Relaxed point defects in Cs2SnZn3P4 (Ibam)

Each is one defect in a periodic cell, named by the atoms that it adds and removes. Nearby atoms may have rearranged, and its site needn't be the most stable one. Unless it was free, the lattice is the bulk crystal's, which may come from another functional.

Sn in place of one P atom (Cs12P23Sn7Zn18, charge -1), loosely relaxed in r2SCAN:
60
Lattice="0 11.5876 0 8.7737 5.7938 -7.551 -8.7737 5.7938 -7.551" pbc="T T T"
Sn 1.492 13.137 -13.078
P -1.539 10.03 -12.765
P -1.474 15.894 -12.727
P 1.463 18.839 -12.743
Sn -0.011 11.585 -11.386
Sn -2.941 17.394 -11.353
Zn -2.993 8.778 -11.348
Zn 2.903 8.826 -11.299
Zn -2.894 11.579 -11.305
Zn 2.907 11.606 -11.319
Zn -2.884 14.353 -11.286
Zn -0.01 17.369 -11.274
Sn 2.926 17.381 -11.292
Zn -0.018 20.181 -11.314
Zn 2.941 14.355 -11.176
Zn 0.048 14.615 -11.24
P -4.403 10.133 -9.877
P -4.373 15.914 -9.882
P -1.486 18.866 -9.875
P 4.382 18.876 -9.866
P 1.443 10.123 -9.844
P -1.444 13.055 -9.823
P 4.502 13.116 -9.771
P 1.491 15.974 -9.769
Cs -7.346 10.28 -7.671
Cs -4.301 7.228 -7.647
Cs 7.196 7.224 -7.618
Cs -1.489 10.155 -7.561
Cs 1.484 13.018 -7.593
Cs -7.278 15.854 -7.586
Cs 1.428 7.26 -7.534
Cs 4.36 10.146 -7.55
Cs -4.35 13.019 -7.527
Cs 7.337 13.024 -7.496
Cs -1.435 15.929 -7.549
Cs 4.41 15.946 -7.523
P -4.343 4.259 -5.208
P 1.456 4.33 -5.237
P -1.511 7.264 -5.22
P 4.392 7.273 -5.219
P -4.401 10.108 -5.183
P 1.428 10.075 -5.244
P 4.308 13.031 -5.242
P -1.427 13.056 -5.237
Zn -0.012 3.016 -3.781
Sn -2.961 5.801 -3.756
Zn -0.013 5.804 -3.791
Sn 2.929 5.797 -3.798
Zn -0.015 8.576 -3.793
Zn 2.949 8.813 -3.802
Zn -2.923 11.592 -3.781
Sn 0.021 11.593 -3.79
Zn 2.91 11.57 -3.791
Zn -2.916 14.361 -3.796
Zn 2.896 14.373 -3.789
Zn -2.914 8.818 -3.736
P 1.488 7.294 -2.357
P -1.477 4.337 -2.329
P -1.412 10.135 -2.323
P 1.447 13.083 -2.329

Sn in place of one Cs atom (Cs11P24Sn7Zn18, charge +1), loosely relaxed in r2SCAN:
60
Lattice="0 11.5876 0 8.7737 5.7938 -7.551 -8.7737 5.7938 -7.551" pbc="T T T"
Sn 0.871 16.083 -13.949
P -1.396 10.102 -12.888
P 1.439 13.204 -12.802
P 1.308 18.545 -12.801
P -1.492 15.781 -12.748
Zn -2.916 8.824 -11.455
Zn -2.93 11.538 -11.459
Sn 0.004 11.601 -11.424
Zn 2.948 11.66 -11.378
Sn -2.901 17.422 -11.361
Zn -0.032 20.129 -11.419
Zn -3.002 14.249 -11.264
Zn 2.955 14.398 -11.283
Zn 0.004 14.607 -11.156
Sn 2.958 17.423 -11.247
Zn 3.19 8.968 -11.13
Zn 0.002 17.378 -11.006
P 1.418 10.035 -10.006
P -4.343 10.107 -9.954
P -4.309 15.887 -9.956
P -1.402 13.043 -9.887
P 4.408 13.045 -9.891
P -1.488 18.886 -9.866
P 4.433 18.916 -9.867
P 1.534 15.919 -9.763
Cs 7.366 7.261 -7.652
Cs 7.356 13.041 -7.707
Cs -4.541 7.385 -7.595
Cs -1.507 10.151 -7.575
Cs -4.501 12.901 -7.588
Cs 1.493 13.019 -7.565
Cs -7.24 15.932 -7.617
Cs 4.455 15.954 -7.56
Cs 1.437 7.244 -7.517
Cs 4.382 10.148 -7.536
Cs -1.495 15.938 -7.539
P 1.472 4.31 -5.267
P -4.401 4.356 -5.263
P 4.356 7.239 -5.264
P -1.505 7.284 -5.281
P 1.452 10.108 -5.298
P -1.474 13.05 -5.288
P 4.441 13.054 -5.297
P -4.487 10.119 -5.222
Zn -2.908 11.599 -3.856
Zn 2.929 11.574 -3.858
Zn 0.074 3.03 -3.772
Sn -2.898 5.796 -3.811
Zn 0.026 5.816 -3.817
Sn 2.914 5.772 -3.788
Zn -0.004 8.572 -3.837
Zn -2.927 8.814 -3.84
Zn 2.898 8.806 -3.817
Sn 0.015 11.601 -3.848
Zn -2.795 14.389 -3.788
Zn 2.956 14.364 -3.82
P 1.489 7.295 -2.361
P -1.446 10.126 -2.401
P 1.486 13.043 -2.388
P -1.42 4.347 -2.348

Sn in place of one Zn atom (Cs12P24Sn7Zn17, charge +2), loosely relaxed in r2SCAN:
60
Lattice="0 11.5876 0 8.7737 5.7938 -7.551 -8.7737 5.7938 -7.551" pbc="T T T"
P -1.4 10.1 -12.834
P 1.409 13.122 -12.769
P -1.549 15.893 -12.802
P 1.479 18.835 -12.757
Zn 3.305 14.076 -11.67
Zn -2.971 11.519 -11.54
Zn -2.958 8.815 -11.37
Sn 2.941 17.303 -11.366
Zn 2.918 8.724 -11.327
Sn 0.014 11.513 -11.313
Zn -3.099 14.328 -11.346
Sn 0.028 14.69 -11.306
Sn -2.919 17.394 -11.265
Zn -0.021 20.229 -11.335
Zn 3.009 11.415 -11.075
Zn 0.033 17.721 -11.067
P -4.361 10.19 -9.919
P 4.401 13.033 -9.869
P -1.414 13.123 -9.929
P -4.361 15.881 -9.86
P 4.333 18.805 -9.883
P 1.414 10.068 -9.826
P 1.343 16.132 -9.77
P -1.572 18.991 -9.828
Cs -4.417 7.228 -7.645
Cs 7.257 7.227 -7.621
Cs 4.347 10.115 -7.555
Cs -7.323 10.167 -7.643
Cs 7.357 13.028 -7.57
Cs -7.281 15.934 -7.58
Cs 4.41 15.905 -7.56
Cs 1.422 7.28 -7.463
Cs -1.491 10.179 -7.513
Cs -4.372 13.047 -7.53
Cs 1.498 13.036 -7.497
Cs -1.48 15.957 -7.44
P 4.342 7.226 -5.286
P -4.386 10.053 -5.274
P 1.481 4.288 -5.228
P -4.418 4.354 -5.183
P -1.45 7.265 -5.236
P 1.461 10.124 -5.227
P 4.439 13.037 -5.222
P -1.473 13.052 -5.215
Zn -0.002 3.009 -3.776
Sn -2.88 5.79 -3.774
Zn 0.014 5.778 -3.77
Sn 2.894 5.808 -3.787
Zn 0.021 8.579 -3.78
Zn -2.789 8.845 -3.847
Sn 0.009 11.596 -3.773
Zn 2.923 11.599 -3.777
Zn -2.941 14.364 -3.755
Zn 2.933 14.373 -3.788
Zn 2.874 8.831 -3.743
Zn -2.9 11.614 -3.713
P -1.479 4.298 -2.317
P 1.465 7.29 -2.32
P -1.45 10.124 -2.314
P 1.464 13.068 -2.322
